Relaxed structures: RbZnP

In RbZnP, one P atom in 18 was replaced by Ge or As. All runs used one cell of 54 atoms, in which the atoms and the lattice relaxed.

RbZnP (P63/mmc), relaxed in r2SCAN+SOC:
{"group": "P6_3/mmc", "cell": {"a": 4.082, "c": 10.858}, "sites": [["P", "2c", "1/3", "2/3", 0.25], ["Rb", "2a", 0, 0, 0], ["Zn", "2d", "1/3", "2/3", 0.75]]}

Ge substituting for P in RbZnP (P63/mmc), 1 in 18, relaxed in r2SCAN:
{"group": "R3m", "cell": {"a": 12.257, "c": 32.754}, "sites": [["Ge", "3a", 0, 0, 0.5278], ["P", "3a", 0, 0, 0.1944], ["P", "3a", 0, 0, 0.8612], ["P", "9b", 0.1111, 0.2221, 0.0272], ["P", "9b", 0.1111, 0.5555, 0.3619], ["P", "9b", 0.1111, 0.2222, 0.3609], ["P", "18c", 0.0022, 0.3339, 0.8611], ["Rb", "9b", 0.2212, 0.4424, 0.1105], ["Rb", "9b", 0.2213, 0.4426, 0.6113], ["Rb", "9b", 0.2214, 0.4429, 0.2785], ["Rb", "9b", 0.2215, 0.4429, 0.4443], ["Rb", "9b", 0.2216, 0.1108, 0.1105], ["Rb", "9b", 0.2218, 0.1109, 0.2783], ["Zn", "3a", 0, 0, 0.0272], ["Zn", "3a", 0, 0, 0.3613], ["Zn", "3a", 0, 0, 0.6949], ["Zn", "9b", 0.1064, 0.5532, 0.1944], ["Zn", "9b", 0.1109, 0.2218, 0.1944], ["Zn", "9b", 0.111, 0.222, 0.8611], ["Zn", "18c", 0.0001, 0.3334, 0.3611]]}

Ge substituting for P in RbZnP (P63/mmc), 1 in 18, relaxed in PBEsol:
{"group": "R3m", "cell": {"a": 12.188, "c": 32.301}, "sites": [["Ge", "3a", 0, 0, 0.8609], ["P", "3a", 0, 0, 0.1945], ["P", "3a", 0, 0, 0.5277], ["P", "9b", 0.1111, 0.2221, 0.3606], ["P", "9b", 0.1111, 0.5555, 0.6952], ["P", "9b", 0.1111, 0.2222, 0.6942], ["P", "18c", 0.0022, 0.3339, 0.1945], ["Rb", "9b", 0.2213, 0.4426, 0.4438], ["Rb", "9b", 0.2214, 0.4429, 0.9446], ["Rb", "9b", 0.2215, 0.443, 0.7776], ["Rb", "9b", 0.2216, 0.4432, 0.6118], ["Rb", "9b", 0.2217, 0.1108, 0.4439], ["Rb", "9b", 0.2218, 0.1109, 0.6116], ["Zn", "3a", 0, 0, 0.0282], ["Zn", "3a", 0, 0, 0.3606], ["Zn", "3a", 0, 0, 0.6946], ["Zn", "9b", 0.106, 0.553, 0.5278], ["Zn", "9b", 0.1109, 0.2218, 0.5278], ["Zn", "9b", 0.111, 0.222, 0.1945], ["Zn", "18c", 0.0001, 0.3334, 0.6944]]}

Ge substituting for P in RbZnP (P63/mmc), 1 in 18, relaxed in r2SCAN+SOC:
{"group": "R3m", "cell": {"a": 12.255, "c": 32.753}, "sites": [["Ge", "3a", 0, 0, 0.1389], ["P", "3a", 0, 0, 0.4723], ["P", "3a", 0, 0, 0.8054], ["P", "9b", 0.2221, 0.1111, 0.6394], ["P", "9b", 0.2222, 0.1111, 0.3058], ["P", "9b", 0.2222, 0.4444, 0.6381], ["P", "18c", 0.0006, 0.3355, 0.1389], ["Rb", "9b", 0.1091, 0.5545, 0.8895], ["Rb", "9b", 0.1093, 0.5546, 0.3887], ["Rb", "9b", 0.1096, 0.5548, 0.5557], ["Rb", "9b", 0.1096, 0.5548, 0.7215], ["Rb", "9b", 0.1108, 0.2216, 0.5561], ["Rb", "9b", 0.1109, 0.2218, 0.3884], ["Zn", "3a", 0, 0, 0.3054], ["Zn", "3a", 0, 0, 0.6395], ["Zn", "3a", 0, 0, 0.9718], ["Zn", "9b", 0.2199, 0.4397, 0.8056], ["Zn", "9b", 0.2218, 0.1109, 0.4722], ["Zn", "9b", 0.222, 0.111, 0.8055], ["Zn", "18c", 0, 0.3333, 0.9722]]}

As substituting for P in RbZnP (P63/mmc), 1 in 18, relaxed in r2SCAN:
{"group": "R3m", "cell": {"a": 12.271, "c": 32.596}, "sites": [["As", "3a", 0, 0, 0.8611], ["P", "3a", 0, 0, 0.1944], ["P", "3a", 0, 0, 0.5278], ["P", "9b", 0.1111, 0.5555, 0.6944], ["P", "9b", 0.1111, 0.2222, 0.6945], ["P", "9b", 0.1111, 0.2222, 0.3611], ["P", "18c", 0.0016, 0.3336, 0.1944], ["Rb", "9b", 0.2217, 0.1109, 0.1108], ["Rb", "9b", 0.2217, 0.4435, 0.6111], ["Rb", "9b", 0.2217, 0.4435, 0.4444], ["Rb", "9b", 0.2218, 0.1109, 0.278], ["Rb", "9b", 0.2222, 0.1111, 0.6112], ["Rb", "9b", 0.2222, 0.4444, 0.111], ["Zn", "3a", 0, 0, 0.0276], ["Zn", "3a", 0, 0, 0.3611], ["Zn", "3a", 0, 0, 0.6946], ["Zn", "9b", 0.1043, 0.5521, 0.5278], ["Zn", "9b", 0.111, 0.2219, 0.1944], ["Zn", "9b", 0.111, 0.222, 0.5278], ["Zn", "18c", 0, 0.3334, 0.3611]]}

As substituting for P in RbZnP (P63/mmc), 1 in 18, relaxed in PBEsol:
{"group": "R3m", "cell": {"a": 12.202, "c": 32.139}, "sites": [["As", "3a", 0, 0, 0.1389], ["P", "3a", 0, 0, 0.4722], ["P", "3a", 0, 0, 0.8056], ["P", "9b", 0.2222, 0.1111, 0.3055], ["P", "9b", 0.2222, 0.1111, 0.6389], ["P", "9b", 0.2222, 0.4444, 0.6389], ["P", "18c", 0.0003, 0.335, 0.1389], ["Rb", "9b", 0.1101, 0.5551, 0.7222], ["Rb", "9b", 0.1102, 0.5551, 0.8889], ["Rb", "9b", 0.1109, 0.2217, 0.8891], ["Rb", "9b", 0.1109, 0.2218, 0.722], ["Rb", "9b", 0.1111, 0.5555, 0.2223], ["Rb", "9b", 0.1111, 0.2222, 0.3888], ["Zn", "3a", 0, 0, 0.3054], ["Zn", "3a", 0, 0, 0.6389], ["Zn", "3a", 0, 0, 0.9724], ["Zn", "9b", 0.2187, 0.4375, 0.8056], ["Zn", "9b", 0.2219, 0.1109, 0.8056], ["Zn", "9b", 0.2219, 0.111, 0.4722], ["Zn", "18c", 0, 0.3333, 0.9722]]}

As substituting for P in RbZnP (P63/mmc), 1 in 18, relaxed in r2SCAN+SOC:
{"group": "R3m", "cell": {"a": 12.27, "c": 32.593}, "sites": [["As", "3a", 0, 0, 0.5278], ["P", "3a", 0, 0, 0.1944], ["P", "3a", 0, 0, 0.8611], ["P", "9b", 0.1111, 0.5555, 0.3611], ["P", "9b", 0.1111, 0.2222, 0.0277], ["P", "9b", 0.1111, 0.2222, 0.3612], ["P", "18c", 0.0016, 0.3336, 0.8611], ["Rb", "9b", 0.2217, 0.1109, 0.7776], ["Rb", "9b", 0.2217, 0.4435, 0.2778], ["Rb", "9b", 0.2218, 0.4435, 0.1111], ["Rb", "9b", 0.2218, 0.1109, 0.9446], ["Rb", "9b", 0.2222, 0.1111, 0.2779], ["Rb", "9b", 0.2222, 0.4444, 0.7777], ["Zn", "3a", 0, 0, 0.0278], ["Zn", "3a", 0, 0, 0.3613], ["Zn", "3a", 0, 0, 0.6943], ["Zn", "9b", 0.1043, 0.5522, 0.1944], ["Zn", "9b", 0.111, 0.2219, 0.8611], ["Zn", "9b", 0.111, 0.222, 0.1944], ["Zn", "18c", 0, "1/3", 0.3611]]}
